Relaxed structures: Co3N

The amount of As in Co3N was varied, by putting it in place of one N atom in cells of 24 and 16 atoms. In each cell the atoms and the lattice relaxed.

As substituting for N in Co3N (P6322), 16.7% As, spin-polarized, relaxed in PBEsol:
{"group": "R32", "cell": {"a": 7.932, "c": 13.036}, "sites": [["As", "3a", 0, 0, 0], ["Co", "18f", 0.0722, 0.5592, 0.7633], ["Co", "18f", 0.101, 0.5416, 0.4178], ["Co", "18f", 0.1047, 0.2187, 0.407], ["N", "6c", 0, 0, 0.3225], ["N", "9e", 0, 0.3201, 0.5]]}

As substituting for N in Co3N (P6322), 16.7% As, spin-polarized, relaxed in r2SCAN (doubtful):
{"group": "R32", "cell": {"a": 8.035, "c": 13.263}, "sites": [["As", "3b", 0, 0, 0.5], ["Co", "18f", 0.0706, 0.5663, 0.2661], ["Co", "18f", 0.0989, 0.2197, 0.9068], ["Co", "18f", 0.1005, 0.5407, 0.9147], ["N", "6c", 0, 0, 0.1741], ["N", "9d", 0, 0.3256, 0]]}

As substituting for N in Co3N (P6322), 25% As, spin-polarized, relaxed in PBEsol:
16
Lattice="4.6075 -0.0533 0.2107 -2.3499 3.9485 -0.1759 0.3885 -0.1504 8.8493" pbc="T T T"
Co 1.306 0.19 0.092
As 0.105 2.314 1.544
Co 2.478 2.38 1.971
Co 3.468 0.274 2.218
Co 1.081 0.529 2.619
N 2.579 1.223 3.508
Co -0.509 1.22 4.43
Co 1.873 2.595 4.471
Co 1.891 -0.052 4.726
N 0.307 2.511 5.476
Co -1.285 2.579 6.479
Co 0.972 1.223 6.638
Co 3.351 -0.112 6.773
N 2.466 1.219 7.714
Co 1.805 2.703 8.622
Co 4 1.244 8.767

As substituting for N in Co3N (P6322), 25% As, spin-polarized, relaxed in r2SCAN (doubtful):
16
Lattice="4.6477 -0.0393 0.2763 -2.3569 4.0433 -0.2385 0.5097 -0.2158 9.0059" pbc="T T T"
Co 1.347 0.181 0.202
As 0.075 2.352 1.607
Co 2.39 2.339 1.94
Co 3.539 0.313 2.168
Co 1.086 0.326 2.752
N 2.551 1.207 3.602
Co -0.488 1.24 4.464
Co 2.145 2.822 4.58
Co 2.024 -0.07 4.9
N 0.435 2.528 5.509
Co -1.196 2.561 6.528
Co 1.143 1.309 6.727
Co 3.498 -0.141 6.94
N 2.581 1.206 7.905
Co 1.897 2.735 8.762
Co 4.17 1.253 8.944
